Relaxed structures: Cd0.25Mg0.75Te/CdTe on CdTe(001)

Each layer is strained to the substrate's lattice, and an alloy is one quasirandom cell.

A superlattice of the two layers (Cd31Mg17Te48), relaxed in r2SCAN:
96
Lattice="9.232 0 0 0 9.232 0 0 0 38.777" pbc="T T T"
Mg 4.629 4.615 0.814
Mg 9.218 4.615 0.824
Mg 4.629 9.231 0.799
Cd 9.213 9.231 0.815
Te 2.337 0.001 2.39
Te 6.887 0.002 2.441
Te 2.31 4.616 2.367
Te 6.922 4.615 2.414
Cd 2.311 2.315 4.026
Mg 6.924 2.316 4.006
Cd 2.311 6.92 4.025
Mg 6.924 6.918 3.999
Te 4.652 2.311 5.635
Te 9.199 2.309 5.629
Te 4.655 6.922 5.628
Te 9.197 6.924 5.623
Mg 4.626 4.618 7.202
Mg 9.223 4.618 7.2
Mg 4.626 9.231 7.201
Mg 9.223 9.231 7.201
Te 6.923 4.618 8.792
Te 2.31 4.651 8.758
Te 2.309 9.201 8.762
Te 6.924 9.23 8.795
Cd 2.317 2.311 10.371
Mg 6.919 2.309 10.364
Mg 2.314 6.925 10.384
Mg 6.918 6.923 10.373
Te 9.227 6.891 11.942
Te 4.651 2.31 11.993
Te 9.2 2.338 11.967
Te 4.62 6.92 11.966
Mg 4.629 9.223 13.546
Mg 4.631 4.623 13.562
Mg 9.217 4.622 13.57
Cd 9.21 9.224 13.562
Te 2.31 4.617 15.109
Te 2.335 9.231 15.132
Te 6.923 4.619 15.166
Te 6.886 9.228 15.193
Mg 6.923 2.315 16.748
Cd 2.311 2.314 16.764
Cd 2.311 6.918 16.767
Mg 6.924 6.916 16.754
Te 4.648 2.311 18.363
Te 9.202 2.309 18.356
Te 4.647 6.92 18.366
Te 9.203 6.923 18.359
Cd 4.619 0 20.002
Cd 9.229 0.001 19.999
Cd 4.618 4.615 20.008
Cd 9.229 4.615 20.002
Te 2.307 0 21.63
Te 6.925 0 21.644
Te 2.306 4.616 21.634
Te 6.926 4.616 21.647
Cd 2.307 2.307 23.27
Cd 6.924 2.307 23.277
Cd 2.307 6.925 23.269
Cd 6.924 6.925 23.277
Te 0.002 2.308 24.909
Te 4.614 2.308 24.908
Te 0.002 6.924 24.909
Te 4.614 6.924 24.908
Cd 0.001 0 26.543
Cd 4.615 0 26.543
Cd 0.001 4.616 26.544
Cd 4.615 4.616 26.543
Te 2.308 0 28.18
Te 6.924 0 28.178
Te 2.308 4.616 28.181
Te 6.924 4.616 28.179
Cd 2.307 2.308 29.815
Cd 6.924 2.308 29.815
Cd 2.307 6.925 29.815
Cd 6.924 6.925 29.815
Te 4.615 2.306 31.45
Te 4.615 6.926 31.45
Te 0 2.307 31.452
Te 0 6.925 31.452
Cd 0 0 33.091
Cd 4.614 0 33.089
Cd 0 4.616 33.086
Cd 4.614 4.616 33.081
Te 2.308 0 34.73
Te 6.922 0 34.726
Te 2.31 4.616 34.722
Te 6.92 4.615 34.716
Cd 2.314 2.31 36.366
Cd 6.916 2.311 36.358
Cd 2.314 6.922 36.364
Cd 6.916 6.921 36.356
Te 4.618 2.311 38.018
Te 9.227 2.339 37.994
Te 4.619 6.92 38.018
Te 9.227 6.892 37.993
